Relaxed surfaces of Rh2InGa (P4/mmm)

Miller indices refer to the conventional cell with roughly a = 3.0 Å, c = 6.6 Å. A slab's termination, or an adsorbate's site, needn't be the most stable one. Unless it was free, the lattice is the bulk crystal's, which may come from another functional.

A (102) slab (4 Ga, 4 In and 8 Rh atoms), relaxed in RPBE:
16
Lattice="3.0563 0 0 0 9.1259 0 0 0 21.3932" pbc="T T F"
In 1.528 6.243 7.05
Ga 1.528 1.647 7.268
Rh 0 3.773 7.311
Rh 0 8.63 7.55
Rh 0 1.69 9.541
In 1.528 4.096 9.53
Ga 1.528 8.632 9.598
Rh 0 6.454 9.687
Rh 0 8.641 11.706
Ga 1.528 6.463 11.796
In 1.528 1.873 11.864
Rh 0 4.279 11.852
Rh 0 6.465 13.843
Rh 0 2.196 14.082
Ga 1.528 4.322 14.125
In 1.528 8.852 14.343

A (102) slab with H added as an adsorbate (8 Ga, 1 H, 8 In and 16 Rh atoms), relaxed in RPBE with the first 16 atoms held:
33
Lattice="6.1126 0 0 0 9.1259 0 0 0 21.3932" pbc="T T F"
In 1.528 6.243 5.8
In 4.584 6.243 5.8
Ga 1.528 1.647 6.018
Ga 4.584 1.647 6.018
Rh 0 3.773 6.061
Rh 3.056 3.773 6.061
Rh 0 8.63 6.3
Rh 3.056 8.63 6.3
Rh 0 1.69 8.291
Rh 3.056 1.69 8.291
In 1.528 4.096 8.28
In 4.584 4.096 8.28
Ga 1.528 8.632 8.348
Ga 4.584 8.632 8.348
Rh 0 6.454 8.437
Rh 3.056 6.454 8.437
Ga 1.528 6.452 10.537
Ga 4.584 6.463 10.533
Rh 0.004 8.644 10.456
Rh 3.052 8.644 10.456
In 1.528 1.876 10.623
In 4.584 1.859 10.633
Rh 3.062 4.263 10.602
Rh 6.107 4.263 10.602
Rh 3.075 6.455 12.586
Rh 6.094 6.455 12.586
Ga 1.528 4.376 12.842
Rh 0.035 2.205 12.895
Rh 3.021 2.205 12.895
Ga 4.584 4.319 12.908
In 1.528 8.744 13.025
In 4.584 8.853 13.143
H 1.528 1.91 13.841

A (102) slab with H added as an adsorbate (8 Ga, 1 H, 8 In and 16 Rh atoms), relaxed in RPBE with the first 16 atoms held:
33
Lattice="6.1126 0 0 0 9.1259 0 0 0 21.3932" pbc="T T F"
In 1.528 6.243 5.8
In 4.584 6.243 5.8
Ga 1.528 1.647 6.018
Ga 4.584 1.647 6.018
Rh 0 3.773 6.061
Rh 3.056 3.773 6.061
Rh 0 8.63 6.3
Rh 3.056 8.63 6.3
Rh 0 1.69 8.291
Rh 3.056 1.69 8.291
In 1.528 4.096 8.28
In 4.584 4.096 8.28
Ga 1.528 8.632 8.348
Ga 4.584 8.632 8.348
Rh 0 6.454 8.437
Rh 3.056 6.454 8.437
Ga 1.523 6.432 10.543
Ga 4.59 6.432 10.543
Rh 0 8.633 10.462
Rh 3.056 8.625 10.468
In 1.536 1.851 10.611
In 4.576 1.851 10.611
Rh 0 4.212 10.594
Rh 3.056 4.25 10.608
Rh 0 6.417 12.577
Rh 3.056 6.401 12.591
Rh 3.056 2.144 12.835
Rh 0 2.107 12.895
Ga 1.506 4.266 12.891
Ga 4.607 4.266 12.891
In 1.522 8.785 13.073
In 4.591 8.785 13.073
H 0 1.815 14.464
